Relaxed point defects in AgRhS2 (P21/m)

Each is one defect in a periodic cell, named by the atoms that it adds and removes. Nearby atoms may have rearranged, and its site needn't be the most stable one. Unless it was free, the lattice is the bulk crystal's, which may come from another functional.

One S vacancy (Ag16Rh16S31, charge +2), loosely relaxed in r2SCAN:
63
Lattice="-4.0848 7.0674 -7.1412 -4.0848 -7.0674 -7.1412 -12.2536 0 0.0045" pbc="T T T"
S -15.772 -0.887 -11.929
S -9.659 -0.867 -11.908
S -18.893 0.877 -11.909
S -12.715 0.873 -11.863
Rh -16.863 -2.629 -10.735
Rh -10.701 -2.65 -10.742
Rh -13.752 -0.875 -10.693
Rh -7.647 -0.865 -10.714
Rh -16.805 0.881 -10.745
Rh -10.676 0.875 -10.738
Rh -13.741 2.633 -10.684
Rh -7.638 2.627 -10.72
S -11.71 -4.425 -9.533
S -5.605 -4.402 -9.517
S -14.829 -2.636 -9.514
S -8.705 -2.604 -9.492
S -11.667 -0.893 -9.494
S -5.605 -0.824 -9.506
S -14.8 0.88 -9.496
S -5.583 2.61 -9.518
S -11.658 2.67 -9.486
S -14.822 4.407 -9.512
S -8.692 4.369 -9.496
Ag -11.507 -4.422 -7.16
Ag -5.401 2.659 -7.154
Ag -11.52 6.15 -7.163
Ag -14.999 -6.196 -7.142
Ag -8.743 -6.193 -7.129
Ag -5.46 -4.451 -7.145
Ag -15.029 -2.707 -7.133
Ag -8.823 -2.694 -7.126
Ag -11.648 -0.981 -7.134
Ag -5.405 -0.912 -7.149
Ag -15.012 0.873 -7.13
Ag -9.499 0.985 -7.11
Ag -11.668 2.874 -7.129
Ag -8.826 4.422 -7.13
Ag -15.015 4.485 -7.133
Ag -5.444 6.231 -7.149
S -11.673 -4.431 -4.783
S -5.563 -4.448 -4.765
S -8.674 -2.659 -4.76
S -11.727 -0.896 -4.768
S -5.579 -0.9 -4.792
S -14.837 0.882 -4.762
S -8.715 0.88 -4.8
S -11.733 2.671 -4.762
S -5.586 2.657 -4.791
S -8.682 4.41 -4.762
S -14.829 -2.688 -4.745
S -14.839 4.447 -4.744
Rh -12.759 -2.671 -3.595
Rh -6.606 -2.656 -3.597
Rh -9.699 -0.883 -3.56
Rh -3.569 -0.911 -3.561
Rh -12.773 0.884 -3.598
Rh -6.625 0.881 -3.626
Rh -9.704 2.649 -3.554
Rh -3.579 2.676 -3.56
S -7.621 -0.881 -2.395
S -1.506 -0.895 -2.383
S -10.751 0.883 -2.372
S -4.604 0.881 -2.386

One S vacancy (Ag16Rh16S31, charge +1, atomic moments summing to 0.7 μB), loosely relaxed in r2SCAN:
63
Lattice="-4.0848 7.0674 -7.1412 -4.0848 -7.0674 -7.1412 -12.2536 0 0.0045" pbc="T T T"
S -15.775 -0.886 -11.923
S -9.66 -0.859 -11.902
S -18.902 0.879 -11.905
S -12.716 0.878 -11.867
Rh -16.851 -2.629 -10.719
Rh -10.702 -2.647 -10.737
Rh -13.753 -0.878 -10.685
Rh -7.67 -0.833 -10.716
Rh -16.815 0.883 -10.738
Rh -10.645 0.88 -10.73
Rh -13.749 2.64 -10.683
Rh -7.665 2.601 -10.72
S -11.714 -4.425 -9.537
S -5.6 -4.407 -9.513
S -14.817 -2.644 -9.507
S -8.701 -2.608 -9.497
S -11.672 -0.889 -9.493
S -5.607 -0.838 -9.51
S -14.803 0.882 -9.496
S -5.596 2.612 -9.511
S -11.671 2.667 -9.493
S -14.814 4.414 -9.505
S -8.697 4.372 -9.5
Ag -11.53 -4.402 -7.159
Ag -5.399 -0.894 -7.152
Ag -9.424 0.976 -7.189
Ag -5.407 2.65 -7.151
Ag -11.532 6.136 -7.161
Ag -14.993 -6.194 -7.141
Ag -8.78 -6.18 -7.125
Ag -5.449 -4.46 -7.141
Ag -14.99 -2.686 -7.124
Ag -8.84 -2.69 -7.134
Ag -11.633 -1 -7.134
Ag -15.006 0.874 -7.127
Ag -11.649 2.85 -7.135
Ag -8.844 4.409 -7.135
Ag -14.998 4.477 -7.123
Ag -5.442 6.233 -7.142
S -5.568 -4.453 -4.761
S -11.685 -4.426 -4.779
S -8.679 -2.661 -4.769
S -11.734 -0.902 -4.768
S -5.578 -0.9 -4.793
S -14.834 0.882 -4.755
S -8.715 0.881 -4.83
S -11.735 2.67 -4.768
S -5.584 2.659 -4.79
S -8.682 4.415 -4.768
S -14.83 -2.692 -4.737
S -14.837 4.458 -4.733
Rh -12.757 -2.675 -3.581
Rh -6.613 -2.658 -3.6
Rh -9.7 -0.881 -3.572
Rh -3.571 -0.907 -3.554
Rh -12.765 0.882 -3.59
Rh -6.628 0.881 -3.629
Rh -9.7 2.647 -3.567
Rh -3.579 2.673 -3.553
S -7.627 -0.881 -2.399
S -1.507 -0.891 -2.375
S -10.739 0.883 -2.374
S -4.614 0.883 -2.379

One Ag vacancy (Ag15Rh16S32, charge -1), loosely relaxed in r2SCAN:
63
Lattice="-4.0848 7.0674 -7.1412 -4.0848 -7.0674 -7.1412 -12.2536 0 0.0045" pbc="T T T"
S -18.897 0.876 -11.987
S -15.798 -0.889 -11.927
S -9.69 -0.901 -11.927
S -12.781 0.88 -11.903
Rh -16.843 -2.653 -10.736
Rh -10.71 -2.651 -10.72
Rh -13.789 -0.887 -10.694
Rh -7.647 -0.865 -10.719
Rh -16.866 0.88 -10.748
Rh -10.717 0.881 -10.732
Rh -13.79 2.65 -10.69
Rh -7.648 2.628 -10.728
S -11.722 -4.425 -9.512
S -5.611 -4.393 -9.514
S -8.686 -2.656 -9.504
S -14.828 -2.645 -9.502
S -11.717 -0.881 -9.507
S -5.605 -0.88 -9.541
S -14.826 0.882 -9.498
S -8.683 0.886 -9.524
S -11.719 2.648 -9.506
S -5.608 2.645 -9.543
S -14.827 4.413 -9.5
S -8.684 4.419 -9.508
Ag -5.625 -4.17 -7.152
Ag -5.465 -0.974 -7.164
Ag -5.475 2.729 -7.166
Ag -11.517 6.178 -7.151
Ag -8.837 -6.185 -7.138
Ag -11.529 -4.42 -7.149
Ag -8.77 -2.749 -7.134
Ag -14.989 -2.537 -7.14
Ag -11.561 -0.875 -7.134
Ag -14.955 0.876 -7.132
Ag -8.84 0.886 -7.144
Ag -11.569 2.638 -7.134
Ag -14.978 4.299 -7.138
Ag -8.762 4.498 -7.138
Ag -5.609 5.961 -7.15
S -11.715 -4.422 -4.783
S -5.609 -4.406 -4.788
S -8.687 -2.663 -4.763
S -14.818 -2.647 -4.779
S -11.716 -0.873 -4.76
S -5.599 -0.897 -4.788
S -14.812 0.878 -4.766
S -8.706 0.88 -4.765
S -11.717 2.631 -4.76
S -5.6 2.655 -4.79
S -14.819 4.408 -4.778
S -8.687 4.42 -4.768
Rh -12.757 -2.653 -3.592
Rh -6.626 -2.655 -3.578
Rh -3.574 -0.888 -3.563
Rh -12.726 0.882 -3.555
Rh -6.629 0.882 -3.598
Rh -3.573 2.652 -3.567
Rh -9.712 -0.859 -3.538
Rh -9.716 2.624 -3.539
S -7.635 -0.876 -2.373
S -1.524 -0.903 -2.372
S -4.61 0.885 -2.372
S -10.725 0.886 -2.292

One Rh vacancy (Ag16Rh15S32, charge -3), loosely relaxed in r2SCAN:
63
Lattice="-4.0848 7.0674 -7.1412 -4.0848 -7.0674 -7.1412 -12.2536 0 0.0045" pbc="T T T"
S -15.796 -0.9 -11.956
S -18.923 0.888 -11.952
S -9.69 -0.887 -11.92
S -12.785 0.878 -11.908
Rh -10.717 -2.653 -10.719
Rh -16.847 -2.624 -10.726
Rh -13.807 -0.869 -10.696
Rh -7.644 -0.869 -10.7
Rh -10.721 0.884 -10.726
Rh -13.809 2.627 -10.691
Rh -7.647 2.646 -10.706
S -11.708 -4.403 -9.483
S -5.62 -4.409 -9.535
S -14.84 -2.628 -9.504
S -8.675 -2.64 -9.517
S -11.728 -0.883 -9.51
S -5.624 -0.9 -9.456
S -8.689 0.893 -9.507
S -11.733 2.647 -9.502
S -5.637 2.69 -9.471
S -14.842 4.399 -9.505
S -8.678 4.417 -9.512
S -14.782 0.874 -9.449
Ag -5.585 -4.339 -7.156
Ag -5.818 -1.335 -7.153
Ag -5.824 3.087 -7.161
Ag -5.561 6.098 -7.158
Ag -15.241 -6.172 -7.118
Ag -8.795 -6.174 -7.147
Ag -11.444 -4.096 -7.13
Ag -14.991 -2.648 -7.138
Ag -8.67 -2.591 -7.131
Ag -11.605 -0.873 -7.139
Ag -14.337 0.828 -7.148
Ag -8.809 0.903 -7.124
Ag -11.598 2.652 -7.131
Ag -8.671 4.333 -7.13
Ag -14.992 4.465 -7.14
Ag -11.461 5.873 -7.126
S -11.716 -4.418 -4.823
S -5.614 -4.411 -4.778
S -14.82 -2.666 -4.774
S -11.716 -0.887 -4.765
S -5.632 -0.908 -4.797
S -14.785 0.878 -4.805
S -11.718 2.653 -4.757
S -5.626 2.668 -4.806
S -14.816 4.442 -4.775
S -8.688 4.402 -4.75
S -8.69 -2.654 -4.747
S -8.701 0.882 -4.735
Rh -12.765 -2.675 -3.591
Rh -6.636 -2.648 -3.568
Rh -3.572 -0.892 -3.586
Rh -12.763 0.883 -3.579
Rh -6.636 0.882 -3.58
Rh -3.57 2.665 -3.589
Rh -9.708 -0.891 -3.529
Rh -9.706 2.655 -3.521
S -1.53 -0.889 -2.397
S -4.597 0.89 -2.388
S -7.632 -0.892 -2.337
S -10.76 0.884 -2.325

One Rh vacancy (Ag16Rh15S32, charge -2, atomic moments summing to 0.8 μB), loosely relaxed in r2SCAN:
63
Lattice="-4.0848 7.0674 -7.1412 -4.0848 -7.0674 -7.1412 -12.2536 0 0.0045" pbc="T T T"
S -15.8 -0.924 -11.968
S -18.939 0.855 -11.953
S -9.702 -0.892 -11.925
S -12.787 0.894 -11.916
Rh -10.732 -2.652 -10.718
Rh -16.863 -2.603 -10.729
Rh -7.662 -0.886 -10.703
Rh -13.845 -0.837 -10.707
Rh -10.723 0.884 -10.729
Rh -13.791 2.644 -10.688
Rh -7.611 2.616 -10.698
S -11.718 -4.402 -9.487
S -5.618 -4.405 -9.533
S -8.689 -2.652 -9.516
S -14.852 -2.612 -9.503
S -11.751 -0.876 -9.522
S -8.694 0.879 -9.504
S -11.721 2.648 -9.501
S -5.632 2.712 -9.46
S -14.825 4.41 -9.504
S -8.669 4.4 -9.514
S -5.649 -0.898 -9.449
S -14.763 0.908 -9.442
Ag -8.808 -6.157 -7.151
Ag -5.553 -4.327 -7.151
Ag -5.527 6.098 -7.157
Ag -15.214 -6.179 -7.126
Ag -11.442 -4.097 -7.135
Ag -14.978 -2.646 -7.137
Ag -8.668 -2.608 -7.133
Ag -5.816 -1.332 -7.146
Ag -11.656 -0.862 -7.143
Ag -14.34 0.829 -7.136
Ag -8.82 0.899 -7.124
Ag -11.64 2.614 -7.128
Ag -5.8 3.066 -7.142
Ag -8.679 4.334 -7.131
Ag -14.975 4.47 -7.139
Ag -11.477 5.901 -7.146
S -11.694 -4.421 -4.827
S -5.592 -4.415 -4.77
S -14.804 -2.682 -4.774
S -8.677 -2.645 -4.751
S -11.721 -0.887 -4.763
S -5.622 -0.908 -4.793
S -14.784 0.871 -4.795
S -11.732 2.657 -4.752
S -5.629 2.67 -4.794
S -14.829 4.433 -4.774
S -8.699 4.421 -4.75
S -8.705 0.896 -4.738
Rh -12.751 -2.693 -3.585
Rh -6.621 -2.651 -3.571
Rh -3.564 -0.906 -3.582
Rh -12.762 0.883 -3.573
Rh -6.637 0.883 -3.582
Rh -3.576 2.657 -3.585
Rh -9.703 -0.883 -3.537
Rh -9.713 2.67 -3.526
S -7.629 -0.893 -2.353
S -1.518 -0.896 -2.395
S -4.597 0.878 -2.391
S -10.753 0.892 -2.331

One interstitial S atom (Ag16Rh16S33, charge -2), loosely relaxed in r2SCAN:
65
Lattice="-4.0848 7.0674 -7.1412 -4.0848 -7.0674 -7.1412 -12.2536 0 0.0045" pbc="T T T"
S -15.807 -0.888 -11.914
S -9.682 -0.882 -11.93
S -18.947 0.898 -11.909
S -12.795 0.866 -11.901
Rh -10.722 -2.642 -10.754
Rh -16.851 0.893 -10.759
Rh -16.849 -2.662 -10.747
Rh -13.803 -0.887 -10.672
Rh -7.681 -0.883 -10.692
Rh -10.724 0.868 -10.735
Rh -13.8 2.656 -10.718
Rh -7.672 2.637 -10.637
S -11.685 -0.907 -9.552
S -11.732 -4.401 -9.525
S -5.596 -4.402 -9.504
S -14.855 -2.704 -9.539
S -8.727 -2.611 -9.482
S -5.6 -0.879 -9.523
S -14.868 0.946 -9.545
S -8.733 0.85 -9.471
S -11.731 2.644 -9.519
S -5.608 2.628 -9.501
S -14.804 4.398 -9.475
S -8.685 4.412 -9.47
Ag -11.655 -4.223 -7.155
Ag -11.306 -1.085 -7.151
Ag -11.645 2.583 -7.154
Ag -8.876 -6.26 -7.116
Ag -15.027 -5.935 -7.127
Ag -5.335 -4.311 -7.137
Ag -15.014 -2.909 -7.128
Ag -8.828 -2.501 -7.113
Ag -5.347 -0.884 -7.14
Ag -8.898 0.681 -7.108
Ag -15.141 1.203 -7.138
Ag -5.406 2.597 -7.135
Ag -15.014 4.194 -7.117
Ag -8.892 4.452 -7.12
Ag -11.459 6.158 -7.115
Ag -5.45 6.198 -7.145
S -13.738 -0.809 -6.895
S -11.738 -4.391 -4.789
S -5.587 -4.408 -4.771
S -5.574 -0.886 -4.757
S -11.735 2.629 -4.79
S -5.585 2.624 -4.767
S -14.855 4.397 -4.756
S -8.711 4.423 -4.767
S -14.841 -2.721 -4.697
S -8.663 -2.621 -4.748
S -11.641 -0.907 -4.708
S -8.675 0.841 -4.744
S -14.858 0.944 -4.702
Rh -6.606 -2.653 -3.564
Rh -12.747 0.889 -3.561
Rh -6.612 0.873 -3.56
Rh -9.714 2.645 -3.576
Rh -12.747 -2.662 -3.539
Rh -9.675 -0.89 -3.481
Rh -3.575 -0.884 -3.523
Rh -3.585 2.657 -3.496
S -1.503 -0.876 -2.36
S -7.576 -0.89 -2.315
S -10.726 0.898 -2.345
S -4.603 0.885 -2.328

One interstitial S atom (Ag16Rh16S33, charge -1, atomic moments summing to 0.8 μB), loosely relaxed in r2SCAN:
65
Lattice="-4.0848 7.0674 -7.1412 -4.0848 -7.0674 -7.1412 -12.2536 0 0.0045" pbc="T T T"
S -15.814 -0.894 -11.906
S -9.69 -0.891 -11.932
S -18.943 0.895 -11.912
S -12.792 0.857 -11.896
Rh -16.856 -2.669 -10.736
Rh -10.725 -2.652 -10.748
Rh -13.804 -0.899 -10.67
Rh -7.682 -0.888 -10.703
Rh -16.859 0.886 -10.74
Rh -10.725 0.859 -10.726
Rh -13.806 2.64 -10.708
Rh -7.678 2.637 -10.646
S -11.684 -0.922 -9.552
S -11.739 -4.41 -9.518
S -5.599 -4.409 -9.497
S -14.855 -2.694 -9.526
S -8.721 -2.617 -9.486
S -5.615 -0.886 -9.52
S -8.718 0.845 -9.481
S -14.878 0.92 -9.531
S -11.739 2.636 -9.513
S -5.613 2.632 -9.498
S -14.819 4.393 -9.483
S -8.696 4.413 -9.476
Ag -11.178 -1.1 -7.154
Ag -5.49 6.183 -7.151
Ag -8.851 -6.292 -7.114
Ag -15.002 -5.967 -7.132
Ag -11.659 -4.296 -7.149
Ag -5.307 -4.292 -7.131
Ag -14.917 -2.757 -7.125
Ag -8.746 -2.556 -7.117
Ag -5.498 -0.893 -7.138
Ag -8.796 0.716 -7.115
Ag -15.149 1.252 -7.131
Ag -11.681 2.616 -7.148
Ag -5.448 2.619 -7.131
Ag -14.994 4.263 -7.121
Ag -8.881 4.482 -7.12
Ag -11.493 6.141 -7.114
S -13.556 -0.619 -6.892
S -11.745 -4.407 -4.782
S -5.593 -4.414 -4.766
S -5.601 -0.895 -4.757
S -11.741 2.634 -4.783
S -5.593 2.614 -4.762
S -14.852 4.387 -4.757
S -8.711 4.416 -4.764
S -14.85 -2.716 -4.711
S -8.674 -2.648 -4.748
S -11.676 -0.914 -4.719
S -8.682 0.843 -4.748
S -14.869 0.936 -4.7
Rh -6.624 -2.661 -3.561
Rh -12.756 0.89 -3.564
Rh -6.629 0.863 -3.558
Rh -9.72 2.64 -3.571
Rh -12.761 -2.666 -3.55
Rh -9.694 -0.9 -3.509
Rh -3.588 -0.89 -3.539
Rh -3.589 2.644 -3.503
S -1.521 -0.882 -2.368
S -10.735 0.889 -2.353
S -7.606 -0.897 -2.321
S -4.614 0.87 -2.331

One interstitial Ag atom (Ag17Rh16S32, charge +1), loosely relaxed in r2SCAN:
65
Lattice="-4.0848 7.0674 -7.1412 -4.0848 -7.0674 -7.1412 -12.2536 0 0.0045" pbc="T T T"
S -15.822 -0.903 -11.87
S -9.727 -0.87 -11.917
S -18.884 0.889 -11.897
S -12.752 0.858 -11.898
Rh -16.849 -2.658 -10.651
Rh -10.725 -2.642 -10.713
Rh -13.77 -0.89 -10.672
Rh -7.666 -0.878 -10.731
Rh -16.851 0.892 -10.689
Rh -10.724 0.877 -10.678
Rh -7.655 2.639 -10.686
Rh -13.776 2.653 -10.725
S -11.74 -4.406 -9.499
S -5.614 -4.44 -9.484
S -14.782 -2.668 -9.475
S -8.689 -2.628 -9.509
S -11.734 -0.9 -9.483
S -5.653 -0.865 -9.497
S -14.794 0.917 -9.497
S -8.683 0.876 -9.492
S -5.614 2.641 -9.483
S -11.749 2.674 -9.496
S -14.779 4.411 -9.486
S -8.669 4.453 -9.519
Ag -14.43 -3.165 -7.154
Ag -6.206 -0.753 -7.171
Ag -14.6 1.426 -7.167
Ag -8.552 -6.347 -7.134
Ag -14.81 -6.14 -7.128
Ag -5.591 -4.591 -7.119
Ag -11.732 -4.399 -7.126
Ag -8.753 -2.472 -7.138
Ag -11.678 -1.054 -7.117
Ag -8.712 0.787 -7.123
Ag -5.609 2.537 -7.12
Ag -11.852 2.824 -7.124
Ag -14.624 4.396 -7.115
Ag -8.67 4.631 -7.141
Ag -11.722 6.056 -7.107
Ag -5.797 6.309 -7.148
Ag -15.832 -0.924 -6.569
S -11.739 -4.42 -4.754
S -5.61 -4.441 -4.754
S -14.75 -2.724 -4.775
S -8.676 -2.632 -4.768
S -5.683 -0.875 -4.798
S -8.675 0.869 -4.755
S -14.767 0.951 -4.792
S -5.61 2.638 -4.756
S -11.746 2.674 -4.751
S -8.679 4.438 -4.767
S -11.723 -0.908 -4.749
S -14.782 4.411 -4.742
Rh -6.637 -2.649 -3.569
Rh -3.569 -0.881 -3.599
Rh -12.753 0.888 -3.565
Rh -9.696 2.657 -3.577
Rh -12.746 -2.655 -3.527
Rh -9.685 -0.888 -3.542
Rh -6.635 0.889 -3.544
Rh -3.57 2.65 -3.548
S -1.555 -0.867 -2.381
S -10.719 0.896 -2.358
S -4.575 0.86 -2.372
S -7.647 -0.894 -2.342

One interstitial Rh atom (Ag16Rh17S32, charge +3), relaxed in r2SCAN:
65
Lattice="-4.0848 7.0674 -7.1412 -4.0848 -7.0674 -7.1412 -12.2536 0 0.0045" pbc="T T T"
S -15.808 -0.934 -11.907
S -9.71 -0.871 -11.916
S -18.92 0.888 -11.935
S -12.751 0.885 -11.793
Rh -7.652 -0.894 -10.754
Rh -16.845 0.882 -10.763
Rh -16.853 -2.704 -10.703
Rh -10.716 -2.655 -10.736
Rh -13.783 -0.904 -10.673
Rh -10.683 0.896 -10.675
Rh -13.771 2.669 -10.681
Rh -7.636 2.696 -10.726
S -14.799 -2.712 -9.563
S -5.612 -0.872 -9.577
S -5.609 -4.487 -9.51
S -11.758 -4.422 -9.548
S -8.666 -2.636 -9.537
S -11.713 -0.908 -9.496
S -14.842 0.905 -9.533
S -8.621 0.891 -9.529
S -5.597 2.633 -9.524
S -11.709 2.711 -9.512
S -14.84 4.437 -9.495
S -8.653 4.486 -9.508
Ag -14.5 -3.208 -7.268
Ag -15.012 -6.154 -7.172
Ag -11.672 -4.319 -7.155
Ag -5.899 -0.56 -7.247
Ag -14.987 1.329 -7.216
Ag -11.714 2.865 -7.153
Ag -5.501 -4.625 -7.145
Ag -8.743 -2.583 -7.147
Ag -11.591 -1.104 -7.142
Ag -8.578 0.811 -7.148
Ag -5.554 2.534 -7.147
Ag -14.868 4.341 -7.128
Ag -8.813 4.433 -7.139
Ag -11.59 5.984 -7.129
Ag -5.555 6.296 -7.139
Ag -8.944 -5.789 -6.927
Rh -3.454 -1.082 -5.834
S -14.685 -2.836 -4.917
S -5.551 -0.906 -4.883
S -14.81 0.826 -4.866
S -11.713 -4.386 -4.761
S -5.585 -4.441 -4.783
S -8.656 -2.648 -4.765
S -11.704 -0.922 -4.782
S -8.599 0.813 -4.773
S -11.745 2.63 -4.802
S -5.605 2.625 -4.766
S -14.819 4.329 -4.758
S -8.682 4.421 -4.776
Rh -12.795 -2.629 -3.573
Rh -6.568 -2.637 -3.616
Rh -9.678 -0.901 -3.551
Rh -12.792 0.836 -3.626
Rh -9.693 2.626 -3.626
Rh -6.548 0.874 -3.496
Rh -3.618 2.567 -3.491
Rh -3.783 -0.507 -3.213
S -7.609 -0.916 -2.354
S -1.586 -0.853 -2.369
S -10.755 0.884 -2.409
S -4.743 1.128 -2.089

One interstitial Rh atom (Ag16Rh17S32, charge +2, atomic moments summing to 0.9 μB), loosely relaxed in r2SCAN:
65
Lattice="-4.0848 7.0674 -7.1412 -4.0848 -7.0674 -7.1412 -12.2536 0 0.0045" pbc="T T T"
S -15.814 -0.92 -11.907
S -9.711 -0.867 -11.912
S -18.924 0.893 -11.929
S -12.758 0.893 -11.82
Rh -16.851 0.892 -10.76
Rh -16.849 -2.684 -10.695
Rh -10.72 -2.651 -10.73
Rh -13.785 -0.894 -10.679
Rh -7.655 -0.885 -10.747
Rh -10.7 0.894 -10.676
Rh -13.781 2.669 -10.69
Rh -7.648 2.7 -10.72
S -14.792 -2.696 -9.551
S -5.619 -0.858 -9.565
S -5.607 -4.466 -9.508
S -11.75 -4.418 -9.54
S -8.673 -2.632 -9.532
S -11.723 -0.902 -9.495
S -14.845 0.912 -9.531
S -8.642 0.894 -9.52
S -5.606 2.642 -9.518
S -11.725 2.7 -9.508
S -14.834 4.439 -9.493
S -8.685 4.471 -9.494
Ag -14.459 -3.213 -7.261
Ag -15.004 -6.162 -7.165
Ag -11.643 -4.32 -7.153
Ag -5.906 -0.566 -7.23
Ag -14.968 1.328 -7.206
Ag -5.497 -4.602 -7.142
Ag -8.753 -2.605 -7.147
Ag -11.622 -1.105 -7.138
Ag -8.607 0.804 -7.147
Ag -5.552 2.531 -7.141
Ag -11.724 2.859 -7.148
Ag -14.812 4.349 -7.126
Ag -8.837 4.407 -7.131
Ag -11.629 5.985 -7.132
Ag -5.538 6.311 -7.13
Ag -8.851 -5.863 -6.985
Rh -3.439 -1.122 -5.882
S -14.688 -2.841 -4.906
S -5.558 -0.927 -4.874
S -14.792 0.825 -4.859
S -11.72 -4.379 -4.764
S -5.597 -4.438 -4.778
S -8.671 -2.646 -4.769
S -11.713 -0.911 -4.777
S -8.615 0.826 -4.775
S -11.741 2.648 -4.792
S -5.606 2.629 -4.76
S -14.81 4.352 -4.759
S -8.686 4.427 -4.773
Rh -12.798 -2.622 -3.567
Rh -6.602 -2.646 -3.61
Rh -9.685 -0.895 -3.554
Rh -12.774 0.859 -3.617
Rh -9.691 2.638 -3.618
Rh -6.575 0.882 -3.498
Rh -3.611 2.602 -3.494
Rh -3.732 -0.607 -3.27
S -7.625 -0.91 -2.358
S -1.567 -0.837 -2.356
S -10.745 0.89 -2.399
S -4.699 1.066 -2.162

S in place of one Rh atom (Ag16Rh15S33, charge +1), relaxed in r2SCAN:
64
Lattice="-4.0848 7.0674 -7.1412 -4.0848 -7.0674 -7.1412 -12.2536 0 0.0045" pbc="T T T"
S -15.773 -0.941 -11.947
S -9.671 -0.881 -11.909
S -18.982 0.892 -11.943
S -12.779 0.875 -11.901
Rh -16.844 -2.65 -10.708
Rh -10.716 -2.649 -10.731
Rh -13.796 -0.885 -10.682
Rh -7.664 -0.879 -10.686
S -16.839 0.877 -10.69
Rh -10.714 0.881 -10.717
Rh -13.796 2.645 -10.687
Rh -7.661 2.642 -10.678
S -11.723 -4.406 -9.523
S -5.594 -4.42 -9.504
S -14.825 -2.654 -9.485
S -8.693 -2.642 -9.499
S -11.73 -0.89 -9.511
S -5.606 -0.892 -9.474
S -14.804 0.881 -9.468
S -8.707 0.881 -9.488
S -11.734 2.649 -9.503
S -5.606 2.658 -9.482
S -14.824 4.415 -9.49
S -8.704 4.414 -9.483
Ag -15.046 -6.173 -7.154
Ag -11.53 -4.285 -7.17
Ag -11.56 6.108 -7.162
Ag -8.829 -6.206 -7.126
Ag -5.424 -4.429 -7.13
Ag -14.96 -2.667 -7.118
Ag -8.833 -2.654 -7.125
Ag -11.596 -0.964 -7.137
Ag -5.431 -0.853 -7.116
Ag -15.023 0.868 -7.105
Ag -8.869 0.874 -7.123
Ag -5.4 2.559 -7.123
Ag -11.601 2.73 -7.131
Ag -14.956 4.418 -7.122
Ag -8.909 4.454 -7.119
Ag -5.408 6.218 -7.14
S -11.694 -4.37 -4.817
S -5.588 -4.419 -4.754
S -8.699 -2.666 -4.75
S -11.734 -0.894 -4.764
S -5.599 -0.891 -4.756
S -8.701 0.879 -4.76
S -5.586 2.639 -4.767
S -11.734 2.656 -4.759
S -14.823 4.413 -4.752
S -8.7 4.426 -4.753
S -14.826 -2.658 -4.75
S -14.836 0.876 -4.745
Rh -12.753 -2.66 -3.577
Rh -6.635 -2.657 -3.578
Rh -12.763 0.879 -3.581
Rh -6.629 0.881 -3.579
Rh -9.711 -0.888 -3.546
Rh -3.583 -0.889 -3.538
Rh -3.579 2.649 -3.537
Rh -9.708 2.654 -3.547
S -7.648 -0.886 -2.376
S -1.509 -0.886 -2.368
S -10.743 0.885 -2.367
S -4.617 0.881 -2.35

S in place of one Rh atom (Ag16Rh15S33, charge +3), relaxed in r2SCAN:
64
Lattice="-4.0848 7.0674 -7.1412 -4.0848 -7.0674 -7.1412 -12.2536 0 0.0045" pbc="T T T"
S -15.795 -0.906 -11.898
S -9.666 -0.88 -11.909
S -18.95 0.882 -11.885
S -12.778 0.877 -11.916
Rh -16.847 -2.621 -10.711
Rh -10.718 -2.647 -10.731
Rh -13.819 -0.865 -10.682
Rh -7.64 -0.867 -10.675
S -16.84 0.881 -10.707
Rh -10.716 0.882 -10.723
Rh -13.816 2.629 -10.684
Rh -7.637 2.628 -10.678
S -11.723 -4.411 -9.518
S -5.59 -4.416 -9.51
S -14.828 -2.645 -9.478
S -8.705 -2.642 -9.507
S -11.735 -0.886 -9.518
S -5.609 -0.895 -9.507
S -14.801 0.882 -9.498
S -8.713 0.883 -9.473
S -11.738 2.651 -9.514
S -5.606 2.656 -9.513
S -14.825 4.413 -9.481
S -8.704 4.405 -9.496
Ag -14.967 -6.2 -7.128
Ag -8.844 -6.209 -7.141
Ag -11.542 -4.429 -7.146
Ag -5.399 -4.415 -7.136
Ag -14.963 -2.666 -7.119
Ag -8.866 -2.65 -7.129
Ag -11.626 -0.913 -7.138
Ag -5.406 -0.812 -7.133
Ag -15.016 0.873 -7.116
Ag -8.879 0.883 -7.108
Ag -5.393 2.538 -7.136
Ag -11.614 2.68 -7.134
Ag -14.971 4.433 -7.12
Ag -8.903 4.435 -7.126
Ag -11.584 6.239 -7.142
Ag -5.394 6.196 -7.143
S -11.71 -4.404 -4.762
S -5.585 -4.421 -4.761
S -14.821 -2.662 -4.759
S -8.704 -2.665 -4.753
S -11.734 -0.894 -4.76
S -5.594 -0.888 -4.767
S -5.591 2.641 -4.769
S -11.731 2.655 -4.756
S -14.825 4.418 -4.757
S -8.709 4.427 -4.756
S -14.829 0.877 -4.747
S -8.708 0.882 -4.746
Rh -12.753 -2.686 -3.574
Rh -6.633 -2.657 -3.583
Rh -12.759 0.88 -3.575
Rh -6.63 0.881 -3.582
Rh -9.71 -0.889 -3.542
Rh -3.58 -0.89 -3.547
Rh -9.71 2.657 -3.539
Rh -3.579 2.652 -3.545
S -7.646 -0.882 -2.372
S -1.505 -0.888 -2.373
S -10.735 0.884 -2.358
S -4.613 0.879 -2.366
